Relaxed structures from a DFT study of Y in place of Hf paired with a vacancy of O at the 180° domain wall on (010) in polar orthorhombic (Pca21) HfO2

They can include metastable forms and reference structures, such as a clean host or a free molecule. Learned potentials proposed many of the starting structures, and made any amorphous part.

The defect with the wall at one place (Hf55O111Y, charge +1), relaxed in r2SCAN+rVV10:
167
Lattice="5.0433 5.2312 0 -5.0433 5.2312 0 -0.0003 0.0004 35.0607" pbc="T T T"
O -1.288 1.38 0.247
O -3.808 6.493 0.245
O 1.235 6.494 0.244
O -1.288 6.612 0.247
Hf 0.013 2.808 1.173
Hf -2.508 5.06 1.171
Hf 2.535 5.06 1.171
Hf 0.013 8.04 1.174
O -3.149 3.285 2.118
O 1.894 3.285 2.118
O -0.63 4.578 2.118
O 4.413 4.577 2.119
O -0.618 1.955 2.899
O -3.142 5.903 2.898
O 1.901 5.903 2.898
O -0.618 7.186 2.899
Hf -2.485 7.673 3.849
Hf 2.559 7.673 3.849
Hf 0.038 0.18 3.852
Hf 0.038 5.411 3.852
O -1.225 3.858 4.792
O -3.748 3.989 4.792
O 1.296 3.989 4.792
O -1.225 9.089 4.792
O 1.299 1.372 5.227
O -1.224 6.473 5.227
O 3.819 6.473 5.227
O 1.299 6.603 5.227
Hf 0.042 2.789 6.161
Hf -2.479 5.05 6.159
Hf 2.564 5.051 6.159
Hf 0.042 8.021 6.161
O -3.128 3.276 7.119
O 1.915 3.275 7.119
O -0.609 4.559 7.12
O -0.609 9.791 7.12
O -0.606 1.946 7.901
O -3.13 5.884 7.901
O 1.913 5.884 7.901
O -0.606 7.177 7.901
Hf 0.04 0.17 8.84
Hf 0.039 5.401 8.84
Hf -2.482 7.654 8.837
Hf 2.561 7.655 8.837
O 1.266 3.852 9.772
O -1.254 3.967 9.775
O 3.789 3.966 9.774
O 1.266 9.083 9.772
O 1.295 1.355 10.235
O -1.228 6.462 10.232
O 3.816 6.462 10.231
O 1.296 6.586 10.233
Hf -0.006 2.778 11.135
Hf -2.527 5.034 11.134
Hf 2.517 5.033 11.13
Hf -0.005 8.009 11.135
O -1.879 3.263 12.107
O 0.649 4.541 12.108
O -1.877 8.495 12.108
O 0.645 9.774 12.108
O 0.623 1.934 12.888
O -1.896 5.869 12.886
O 3.153 5.871 12.883
O 0.626 7.16 12.883
Hf -0.03 0.153 13.812
Hf -0.026 5.381 13.813
Hf -2.55 7.648 13.812
Hf 2.497 7.637 13.809
O 1.25 3.827 14.794
O -1.271 3.955 14.784
O 3.767 3.97 14.786
O 1.247 9.057 14.78
O -1.293 1.35 15.224
O -3.812 6.434 15.213
O 1.235 6.43 15.203
O -1.29 6.583 15.207
Hf -0.017 2.751 16.136
Hf -2.544 5.017 16.108
Hf 2.505 5.031 16.142
Hf -0.017 7.987 16.118
O -1.857 3.272 17.142
O 0.671 4.503 17.136
O -1.854 8.502 17.128
O 0.672 9.739 17.138
O -1.87 5.871 17.845
O 0.667 7.134 17.834
O 0.626 1.896 17.884
O 3.174 5.864 17.918
Hf -0.014 0.109 18.823
Hf -0.061 5.386 18.778
Hf -2.54 7.605 18.79
Hf 2.5 7.635 18.82
O 1.259 3.799 19.778
O 3.763 3.92 19.8
O -1.269 3.953 19.815
O 1.241 9.012 19.809
O 1.205 6.414 20.143
O -3.791 6.365 20.185
O -1.282 6.627 20.193
O 3.731 6.519 20.36
Hf 2.402 4.961 21.003
Hf 0.008 2.73 21.18
Hf -2.477 5.03 21.183
Hf 0.026 7.995 21.179
O -4.062 4.316 22.242
O 0.746 4.481 22.163
O -1.678 3.24 22.263
O 3.414 3.702 22.36
O 0.955 6.977 22.747
O 0.823 1.874 22.765
O -1.71 6.087 22.772
Y -0.038 0.102 23.861
Hf -0.037 5.42 23.874
Hf -2.585 7.732 23.919
Hf 2.357 7.912 23.946
O 1.111 3.859 24.813
O -1.394 4.157 24.871
O -1.406 1.502 25
O 3.603 4.04 24.965
O 1.141 9.072 24.991
O 1.159 6.497 25.232
O -1.321 6.685 25.209
O 1.22 1.326 25.304
Hf -0.123 2.803 26.224
Hf -2.623 5.145 26.291
Hf 2.377 5.103 26.255
Hf -0.148 8.045 26.319
O -1.929 3.332 27.192
O 0.582 4.56 27.191
O 0.605 9.813 27.248
O 3.102 3.348 27.269
O 0.61 1.966 27.929
O -1.873 5.979 27.936
O 3.176 5.992 27.865
O 0.634 7.163 27.939
Hf -0.08 0.212 28.941
Hf -0.07 5.425 28.947
Hf 2.451 7.718 28.928
Hf -2.611 7.711 28.963
O 1.171 3.877 29.875
O -1.347 4.032 29.866
O 3.696 4.042 29.878
O 1.178 9.101 29.873
O 1.184 1.261 30.296
O -1.342 1.416 30.274
O 1.194 6.491 30.285
O -1.329 6.635 30.294
Hf -0.086 2.815 31.267
Hf -2.602 5.079 31.262
Hf 2.442 5.085 31.265
Hf -0.076 8.048 31.261
O -1.94 3.303 32.197
O 3.102 3.302 32.196
O 0.581 4.587 32.198
O 0.585 9.818 32.2
O 0.603 1.969 32.972
O -1.917 5.917 32.973
O 3.134 5.922 32.969
O 0.607 7.198 32.968
Hf -0.04 0.198 33.943
Hf -0.043 5.43 33.941
Hf -2.563 7.684 33.938
Hf 2.48 7.684 33.941
O -1.259 3.876 34.846
O -3.782 3.999 34.85
O 1.261 4 34.848
O -1.259 9.108 34.846

The defect with the wall at one place (Hf55O111Y, charge +1), relaxed in r2SCAN+rVV10:
167
Lattice="5.0433 5.2312 0 -5.0433 5.2312 0 -0.0003 0.0004 35.0607" pbc="T T T"
O 1.182 1.251 0.223
O 1.182 6.482 0.223
O -1.339 6.607 0.222
O 3.705 6.608 0.221
Hf -0.035 2.805 1.121
Hf -2.557 5.058 1.124
Hf 2.487 5.057 1.124
Hf -0.035 8.035 1.123
O 1.839 3.292 2.096
O -0.681 4.572 2.097
O 4.364 4.574 2.095
O 1.841 8.522 2.096
O -0.659 1.961 2.871
O -3.179 5.906 2.873
O 1.867 5.902 2.875
O -0.656 7.194 2.874
Hf 0 0.194 3.799
Hf 0.002 5.417 3.802
Hf -2.522 7.683 3.802
Hf 2.525 7.681 3.799
O -1.267 3.862 4.773
O -3.788 4.005 4.77
O 1.251 4.004 4.779
O -1.27 9.107 4.768
O 1.266 1.396 5.197
O -1.254 6.484 5.198
O 3.792 6.484 5.208
O 1.27 6.628 5.201
Hf 0.001 2.801 6.128
Hf -2.519 5.073 6.111
Hf 2.524 5.078 6.12
Hf 0.006 8.049 6.098
O -3.201 3.319 7.13
O 1.85 3.317 7.115
O -0.661 4.568 7.104
O 4.384 4.572 7.111
O -3.179 5.911 7.843
O -0.654 7.192 7.842
O -0.657 1.959 7.902
O 1.882 5.932 7.867
Hf 0.017 0.188 8.812
Hf 0.01 5.465 8.774
Hf -2.473 7.68 8.77
Hf 2.53 7.706 8.815
O -1.249 3.926 9.735
O 1.266 4.027 9.748
O -1.269 9.121 9.737
O -3.773 4.025 9.83
O 1.308 1.419 10.148
O -1.229 6.474 10.221
O 1.284 6.654 10.195
O -1.215 1.333 10.329
Hf 0.102 2.903 10.951
Hf -2.523 5.07 11.168
Hf 2.527 5.096 11.17
Hf -0.015 8.042 11.157
O 4.27 4.543 12.062
O 1.751 3.371 12.169
O -0.753 4.345 12.206
O 1.747 8.61 12.255
O -3.249 6.047 12.771
O 1.907 5.989 12.887
O -0.667 7.124 12.869
Y -5.016 5.251 13.9
Hf -0.017 5.358 13.875
Hf -2.528 7.661 13.88
Hf 2.342 7.72 14.014
O -1.256 3.791 14.778
O 1.259 4.011 14.828
O -1.304 8.95 14.94
O -3.767 3.932 14.984
O 3.714 6.524 15.117
O -1.284 6.371 15.201
O 1.282 1.411 15.264
O 1.181 6.578 15.279
Hf -0.014 2.76 16.218
Hf 2.511 5.041 16.238
Hf -2.525 5.061 16.292
Hf -0.05 7.967 16.303
O 1.794 3.31 17.213
O -0.713 4.522 17.187
O 4.332 4.548 17.194
O 1.791 8.519 17.251
O -0.748 1.893 17.888
O -3.266 5.918 17.934
O 1.773 5.91 17.912
O -0.783 7.11 17.934
Hf -0.045 0.154 18.935
Hf -0.042 5.373 18.936
Hf -2.584 7.669 18.943
Hf 2.482 7.653 18.936
O -1.291 3.827 19.854
O -3.819 3.99 19.87
O 1.225 3.988 19.871
O -1.296 9.06 19.854
O 1.208 1.368 20.282
O 3.739 6.449 20.277
O -1.31 6.451 20.285
O 1.21 6.591 20.275
Hf -0.039 2.778 21.259
Hf -2.559 5.041 21.254
Hf 2.488 5.041 21.258
Hf -0.037 8.007 21.251
O 1.829 3.266 22.188
O -0.694 4.553 22.188
O 4.35 4.552 22.186
O 1.831 8.493 22.186
O -0.714 1.932 22.962
O -3.234 5.887 22.96
O 1.81 5.886 22.962
O -0.71 7.166 22.963
Hf -0.061 0.168 23.931
Hf -0.061 5.401 23.931
Hf -2.581 7.655 23.932
Hf 2.46 7.656 23.933
O 1.162 3.852 24.838
O -1.361 3.974 24.837
O 3.683 3.974 24.838
O 1.162 9.084 24.839
O 1.189 1.356 25.295
O -1.331 6.471 25.298
O 3.712 6.471 25.298
O 1.189 6.587 25.296
Hf -0.106 2.788 26.225
Hf -2.628 5.042 26.227
Hf 2.415 5.042 26.227
Hf -0.106 8.02 26.226
O -1.981 3.271 27.169
O 3.062 3.271 27.169
O 0.539 4.562 27.169
O 0.539 9.793 27.169
O 0.538 1.945 27.95
O -1.985 5.891 27.951
O 3.058 5.891 27.951
O 0.538 7.176 27.95
Hf -0.113 0.174 28.904
Hf -0.113 5.405 28.903
Hf -2.635 7.665 28.905
Hf 2.408 7.665 28.905
O 1.154 3.857 29.843
O -1.368 3.985 29.842
O 3.675 3.985 29.842
O 1.154 9.088 29.843
O 1.153 1.241 30.278
O 1.153 6.472 30.278
O -1.368 6.603 30.278
O 3.675 6.603 30.278
Hf -0.109 2.792 31.213
Hf -2.631 5.054 31.214
Hf 2.413 5.054 31.214
Hf -0.109 8.023 31.213
O -1.974 3.284 32.171
O 3.069 3.284 32.171
O 0.546 4.565 32.17
O 0.546 9.797 32.17
O 0.554 1.957 32.951
O -1.969 5.895 32.952
O 3.074 5.895 32.952
O 0.553 7.189 32.952
Hf -0.089 0.186 33.891
Hf -0.089 5.418 33.891
Hf -2.611 7.668 33.892
Hf 2.432 7.669 33.892
O -1.312 3.871 34.823
O 3.731 3.87 34.823
O -3.833 3.987 34.822
O 1.211 3.987 34.822

The defect with the wall at one place (Hf55O111Y, charge +1), relaxed in r2SCAN+rVV10:
167
Lattice="5.0433 5.2312 0 -5.0433 5.2312 0 -0.0003 0.0004 35.0607" pbc="T T T"
O -1.283 1.368 0.237
O -3.803 6.477 0.235
O 1.24 6.477 0.235
O -1.283 6.6 0.237
Hf -2.502 5.046 1.147
Hf 2.542 5.047 1.148
Hf 0.02 8.025 1.15
Hf 0.02 2.794 1.15
O -3.144 3.273 2.108
O 1.9 3.273 2.108
O -0.625 4.561 2.108
O -0.624 9.793 2.108
O -0.606 1.943 2.889
O -3.13 5.886 2.888
O 1.913 5.886 2.889
O -0.606 7.174 2.889
Hf 0.049 0.166 3.828
Hf 0.048 5.398 3.828
Hf -2.474 7.658 3.825
Hf 2.569 7.659 3.826
O -1.218 3.845 4.782
O -3.741 3.975 4.782
O 1.302 3.973 4.782
O -1.218 9.075 4.781
O -1.21 6.458 5.217
O 3.833 6.459 5.217
O -3.731 6.591 5.218
O 1.312 6.59 5.216
Hf 0.051 2.775 6.138
Hf -2.47 5.038 6.138
Hf 2.574 5.037 6.133
Hf 0.052 8.005 6.139
O -3.119 3.264 7.109
O 1.921 3.265 7.111
O -0.601 4.543 7.111
O -0.6 9.775 7.109
O -0.594 1.933 7.893
O -3.117 5.87 7.893
O 1.929 5.868 7.887
O -0.591 7.166 7.892
Hf 0.048 0.16 8.816
Hf 0.057 5.385 8.817
Hf -2.469 7.644 8.816
Hf 2.574 7.636 8.811
O 1.283 3.844 9.77
O -1.239 3.945 9.763
O 3.799 3.959 9.763
O 1.278 9.072 9.757
O -1.213 6.443 10.217
O 3.829 6.448 10.233
O -3.734 6.575 10.226
O 1.312 6.573 10.216
Hf 0.006 2.762 11.12
Hf -2.52 5.012 11.092
Hf 2.53 5.024 11.127
Hf 0.007 7.997 11.102
O -1.868 3.253 12.104
O 0.662 4.525 12.101
O -1.865 8.482 12.091
O 0.662 9.759 12.102
O 0.648 7.152 12.841
O 0.608 1.913 12.889
O -1.887 5.855 12.851
O 3.158 5.851 12.921
Hf -0.009 0.115 13.808
Hf -0.055 5.392 13.765
Hf -2.536 7.601 13.774
Hf 2.505 7.634 13.804
O 1.264 3.807 14.754
O -1.263 3.947 14.792
O 3.769 3.914 14.776
O 1.248 9.022 14.785
O 1.214 6.422 15.133
O -3.783 6.373 15.173
O -1.275 6.623 15.181
O 3.74 6.514 15.346
Hf 2.41 4.96 15.981
Hf 0.013 2.732 16.161
Hf -2.471 5.03 16.163
Hf 0.033 8 16.158
O 0.749 4.486 17.14
O -1.679 3.238 17.241
O -4.062 4.323 17.217
O 3.415 3.7 17.337
O 0.946 6.985 17.736
O 0.822 1.88 17.751
O -1.715 6.082 17.759
Y -0.033 0.104 18.843
Hf -0.035 5.421 18.856
Hf -2.582 7.731 18.901
Hf 2.36 7.912 18.929
O 1.115 3.861 19.794
O 3.607 4.039 19.945
O -1.391 4.155 19.853
O -1.404 1.501 19.982
O 1.144 9.074 19.972
O 1.162 6.497 20.215
O -1.319 6.683 20.192
O 1.222 1.327 20.286
Hf -0.12 2.803 21.206
Hf 2.38 5.102 21.236
Hf -2.62 5.145 21.272
Hf -0.146 8.044 21.299
O -1.925 3.333 22.175
O 0.586 4.559 22.174
O 0.609 9.812 22.231
O 3.105 3.349 22.251
O 3.177 5.993 22.845
O 0.611 1.965 22.909
O -1.872 5.98 22.916
O 0.635 7.162 22.919
Hf -0.083 0.21 23.921
Hf -0.072 5.423 23.928
Hf -2.613 7.712 23.944
Hf 2.448 7.719 23.909
O 1.167 3.872 24.863
O -1.351 4.037 24.853
O 3.692 4.046 24.865
O 1.175 9.097 24.86
O 1.183 1.254 25.273
O -1.344 1.422 25.252
O 1.193 6.484 25.263
O -1.331 6.641 25.273
Hf -2.602 5.082 26.247
Hf -0.076 8.044 26.246
Hf -0.086 2.811 26.252
Hf 2.441 5.088 26.25
O -1.918 3.318 27.201
O 3.124 3.318 27.201
O 0.603 4.571 27.202
O 0.606 9.802 27.204
O 0.617 1.95 27.936
O -1.904 5.935 27.938
O 3.148 5.941 27.933
O 0.621 7.178 27.933
Hf -0.059 0.19 28.927
Hf -0.063 5.422 28.925
Hf -2.582 7.692 28.922
Hf 2.461 7.692 28.925
O 1.198 3.865 29.859
O -1.322 4.011 29.86
O 3.721 4.012 29.86
O 1.198 9.096 29.861
O 1.204 1.252 30.285
O -1.319 1.392 30.285
O 1.204 6.483 30.283
O -1.318 6.623 30.285
Hf -0.061 2.803 31.24
Hf -2.583 5.067 31.239
Hf 2.46 5.066 31.238
Hf -0.061 8.034 31.241
O -1.925 3.291 32.186
O 3.118 3.291 32.185
O 0.598 4.574 32.186
O 0.598 9.805 32.187
O 0.61 1.958 32.964
O -1.909 5.902 32.963
O 3.134 5.902 32.963
O 0.61 7.189 32.963
Hf -0.034 0.185 33.918
Hf -0.034 5.416 33.918
Hf -2.555 7.669 33.916
Hf 2.488 7.669 33.916
O -1.254 3.864 34.836
O -3.777 3.983 34.838
O 1.266 3.984 34.838
O -1.254 9.096 34.836

The defect with the wall at one place (Hf55O111Y, charge +1), relaxed in r2SCAN+rVV10:
167
Lattice="5.0433 5.2312 0 -5.0433 5.2312 0 -0.0003 0.0004 35.0607" pbc="T T T"
O -1.284 1.365 0.237
O -3.804 6.475 0.234
O 1.239 6.475 0.234
O -1.284 6.596 0.237
Hf -2.504 5.043 1.147
Hf 2.539 5.043 1.147
Hf 0.017 8.021 1.15
Hf 0.017 2.79 1.15
O -3.149 3.271 2.109
O 1.894 3.271 2.109
O -0.63 4.556 2.11
O -0.63 9.787 2.11
O -0.611 1.938 2.887
O -3.136 5.883 2.886
O 1.908 5.883 2.886
O -0.611 7.169 2.887
Hf 0.045 0.161 3.827
Hf 0.044 5.392 3.827
Hf -2.478 7.654 3.824
Hf 2.565 7.654 3.824
O -1.223 3.836 4.786
O -3.746 3.973 4.787
O 1.297 3.972 4.787
O -1.224 9.067 4.787
O 1.307 1.361 5.213
O -1.216 6.446 5.213
O 3.828 6.447 5.213
O 1.308 6.591 5.214
Hf 0.041 2.766 6.139
Hf -2.479 5.035 6.138
Hf 2.565 5.035 6.137
Hf 0.042 7.996 6.142
O -3.153 3.272 7.132
O 1.886 3.275 7.132
O -0.636 4.52 7.132
O -0.635 9.752 7.131
O -0.621 1.909 7.873
O -3.145 5.881 7.871
O 1.904 5.877 7.875
O -0.617 7.141 7.873
Hf 0.054 0.147 8.817
Hf 0.06 5.37 8.818
Hf -2.468 7.642 8.815
Hf 2.579 7.639 8.816
O -1.209 3.812 9.793
O -3.734 3.959 9.785
O 1.305 3.956 9.798
O -1.214 9.054 9.79
O -1.197 6.428 10.207
O 3.85 6.434 10.229
O -3.717 6.575 10.215
O 1.328 6.573 10.221
Hf 0.061 2.747 11.146
Hf -2.461 5.016 11.117
Hf 2.584 5.018 11.142
Hf 0.06 7.99 11.118
O -3.113 3.235 12.113
O 1.924 3.246 12.113
O -0.607 4.507 12.123
O -0.588 9.749 12.128
O -0.577 1.914 12.944
O -3.117 5.834 12.875
O 1.948 5.844 12.913
O -0.606 7.128 12.852
Hf 0.069 0.127 13.84
Hf 0.032 5.401 13.799
Hf -2.46 7.587 13.79
Hf 2.592 7.649 13.807
O 1.289 3.822 14.741
O -1.228 3.948 14.793
O -1.247 9.129 14.765
O 1.291 9.068 14.752
O -1.19 6.479 15.212
O -3.708 6.551 15.209
O 1.31 6.594 15.185
O 3.841 6.384 15.359
Hf 2.432 4.956 15.973
Hf 0.064 8.031 16.142
Hf 0.028 2.747 16.165
Hf -2.447 5.027 16.162
O -4.137 4.408 17.136
O 0.706 4.555 17.105
O -1.748 3.197 17.204
O 3.356 3.682 17.319
O 0.774 1.951 17.807
O -1.787 6.043 17.812
O 0.841 7.074 17.808
Y -0.012 0.122 18.847
Hf -0.041 5.441 18.866
Hf -2.576 7.733 18.913
Hf 2.374 7.895 18.954
O 1.133 3.887 19.794
O -1.373 4.135 19.848
O 3.631 4.031 19.936
O -1.394 1.483 20.006
O 1.168 9.089 19.963
O 1.178 6.506 20.233
O -1.306 6.674 20.213
O 1.235 1.339 20.305
Hf -0.101 2.813 21.211
Hf 2.402 5.101 21.234
Hf -2.602 5.146 21.274
Hf -0.127 8.051 21.298
O -1.916 3.332 22.173
O 3.116 3.346 22.247
O 0.597 4.565 22.175
O 0.617 9.819 22.226
O 0.613 1.972 22.919
O -1.871 5.976 22.927
O 3.179 5.99 22.855
O 0.637 7.17 22.927
Hf -0.072 0.213 23.924
Hf -0.062 5.426 23.931
Hf -2.602 7.714 23.946
Hf 2.458 7.719 23.912
O 1.178 3.875 24.864
O -1.34 4.036 24.854
O 3.703 4.045 24.865
O 1.185 9.1 24.86
O 1.193 1.258 25.276
O -1.333 1.421 25.256
O 1.203 6.487 25.266
O -1.32 6.641 25.276
Hf -2.593 5.083 26.247
Hf -0.067 8.046 26.247
Hf -0.076 2.812 26.253
Hf 2.451 5.088 26.252
O -1.911 3.318 27.201
O 3.132 3.318 27.201
O 0.61 4.572 27.202
O 0.614 9.804 27.204
O 0.623 1.951 27.938
O -1.898 5.935 27.939
O 3.153 5.94 27.935
O 0.627 7.179 27.934
Hf -0.054 0.19 28.928
Hf -0.057 5.422 28.926
Hf -2.577 7.692 28.923
Hf 2.466 7.691 28.926
O 1.203 3.865 29.859
O -1.318 4.01 29.86
O 3.726 4.011 29.86
O 1.203 9.095 29.861
O -1.314 1.39 30.286
O -3.834 6.483 30.285
O 1.209 6.483 30.284
O -1.314 6.622 30.285
Hf -0.057 2.802 31.241
Hf -2.579 5.065 31.238
Hf 2.463 5.065 31.238
Hf -0.058 8.033 31.241
O -1.923 3.289 32.185
O 3.12 3.289 32.185
O 0.601 4.573 32.186
O 0.601 9.804 32.187
O 0.611 1.956 32.963
O -1.908 5.9 32.963
O 3.135 5.9 32.963
O 0.611 7.187 32.963
Hf -0.034 0.182 33.918
Hf -0.034 5.413 33.918
Hf -2.556 7.667 33.915
Hf 2.488 7.667 33.915
O -1.255 3.862 34.836
O -3.778 3.981 34.838
O 1.265 3.981 34.838
O -1.255 9.093 34.836

The defect with the wall at one place (Hf55O111Y, charge +1), relaxed in r2SCAN+rVV10:
167
Lattice="5.0433 5.2312 0 -5.0433 5.2312 0 -0.0003 0.0004 35.0607" pbc="T T T"
O 1.185 1.245 0.232
O 1.185 6.477 0.232
O -1.336 6.597 0.231
O 3.708 6.597 0.231
Hf -0.036 2.796 1.146
Hf -2.557 5.05 1.147
Hf 2.486 5.05 1.147
Hf -0.036 8.028 1.145
O 1.839 3.282 2.105
O -0.681 4.568 2.104
O 4.362 4.568 2.105
O 1.839 8.513 2.105
O -0.668 1.954 2.882
O -3.188 5.899 2.883
O 1.856 5.899 2.883
O -0.667 7.185 2.882
Hf -0.011 0.181 3.823
Hf -0.011 5.412 3.823
Hf -2.532 7.674 3.824
Hf 2.511 7.674 3.824
O -1.278 3.861 4.782
O -3.799 3.998 4.782
O 1.244 3.998 4.782
O -1.279 9.091 4.782
O 1.251 1.387 5.208
O -1.27 6.473 5.208
O 3.773 6.473 5.208
O 1.251 6.618 5.209
Hf -0.013 2.798 6.134
Hf -2.535 5.066 6.137
Hf 2.509 5.066 6.137
Hf -0.013 8.027 6.137
O 1.828 3.311 7.128
O -0.692 4.555 7.129
O 4.354 4.556 7.127
O 1.83 8.541 7.127
O -0.679 1.947 7.865
O -3.199 5.921 7.866
O 1.846 5.918 7.869
O -0.677 7.18 7.867
Hf -0.001 0.192 8.811
Hf 0 5.415 8.815
Hf -2.523 7.686 8.815
Hf 2.524 7.685 8.812
O -1.267 3.858 9.791
O -3.789 4.011 9.787
O 1.251 4.01 9.796
O -1.27 9.102 9.785
O 1.268 1.4 10.206
O -1.252 6.481 10.208
O 3.792 6.482 10.217
O 1.27 6.632 10.21
Hf 0 2.801 11.143
Hf -2.52 5.074 11.126
Hf 2.523 5.079 11.135
Hf 0.006 8.049 11.113
O 1.849 3.317 12.128
O -0.663 4.57 12.117
O 4.381 4.574 12.125
O 1.84 8.551 12.142
O -0.662 1.962 12.915
O -3.186 5.91 12.859
O 1.873 5.934 12.88
O -0.664 7.194 12.857
Hf 0.004 0.187 13.827
Hf 0 5.469 13.789
Hf -2.486 7.677 13.785
Hf 2.519 7.704 13.829
O -1.263 3.933 14.745
O 1.253 4.024 14.749
O -1.283 9.121 14.746
O -3.787 4.018 14.836
O 1.296 1.405 15.169
O -1.241 6.478 15.245
O 1.269 6.653 15.21
O -1.233 1.341 15.333
Hf 0.093 2.903 15.958
Hf -2.534 5.064 16.174
Hf 2.515 5.094 16.18
Hf -0.032 8.047 16.169
O 4.288 4.582 17.047
O 1.781 3.343 17.14
O -0.747 4.337 17.214
O 1.746 8.601 17.251
O -3.223 6.025 17.814
O 1.858 5.955 17.903
O -0.674 7.16 17.913
Y -5.028 5.241 18.914
Hf -0.092 5.375 18.9
Hf -2.58 7.669 18.9
Hf 2.292 7.689 19.008
O 1.099 3.835 19.776
O -1.428 3.983 19.79
O 3.609 3.906 19.908
O 1.133 8.975 20.002
O 3.697 6.591 20.072
O 1.234 1.373 20.306
O -1.341 6.446 20.254
O 1.135 6.515 20.297
Hf -0.118 2.763 21.217
Hf 2.388 5.029 21.218
Hf -2.638 5.045 21.268
Hf -0.19 7.964 21.311
O -1.959 3.274 22.179
O 3.034 3.276 22.223
O 0.551 4.54 22.156
O 0.524 9.777 22.198
O 0.547 1.925 22.935
O -1.948 5.906 22.936
O 3.096 5.921 22.867
O 0.557 7.14 22.964
Hf -0.126 0.161 23.921
Hf -0.114 5.372 23.93
Hf -2.656 7.654 23.95
Hf 2.406 7.663 23.919
O 1.127 3.829 24.859
O -1.391 3.984 24.854
O 3.649 3.99 24.855
O 1.135 9.06 24.853
O 1.142 1.214 25.279
O 1.152 6.441 25.273
O -1.37 6.589 25.278
O 3.661 6.6 25.256
Hf -2.643 5.041 26.249
Hf -0.118 8.003 26.242
Hf -0.128 2.771 26.251
Hf 2.401 5.043 26.252
O -1.965 3.278 27.198
O 3.08 3.276 27.196
O 0.557 4.534 27.2
O 0.557 9.766 27.199
O 0.57 1.916 27.937
O -1.954 5.9 27.939
O 3.097 5.905 27.933
O 0.572 7.146 27.932
Hf -0.106 0.16 28.924
Hf -0.109 5.392 28.924
Hf -2.63 7.662 28.924
Hf 2.412 7.661 28.927
O 1.151 3.84 29.857
O -1.372 3.985 29.856
O 3.671 3.986 29.855
O 1.15 9.071 29.857
O 1.156 1.228 30.283
O 1.156 6.459 30.281
O -1.365 6.598 30.282
O 3.678 6.597 30.282
Hf -0.111 2.783 31.237
Hf -2.632 5.046 31.239
Hf 2.411 5.046 31.238
Hf -0.112 8.015 31.238
O -1.975 3.274 32.182
O 3.068 3.274 32.182
O 0.545 4.559 32.181
O 0.545 9.79 32.182
O 0.56 1.946 32.96
O -1.963 5.89 32.96
O 3.08 5.89 32.96
O 0.56 7.177 32.959
Hf -0.087 0.178 33.914
Hf -0.087 5.409 33.914
Hf -2.609 7.662 33.916
Hf 2.435 7.662 33.916
O -1.309 3.861 34.833
O -3.83 3.981 34.832
O 1.214 3.981 34.832
O -1.309 9.093 34.833
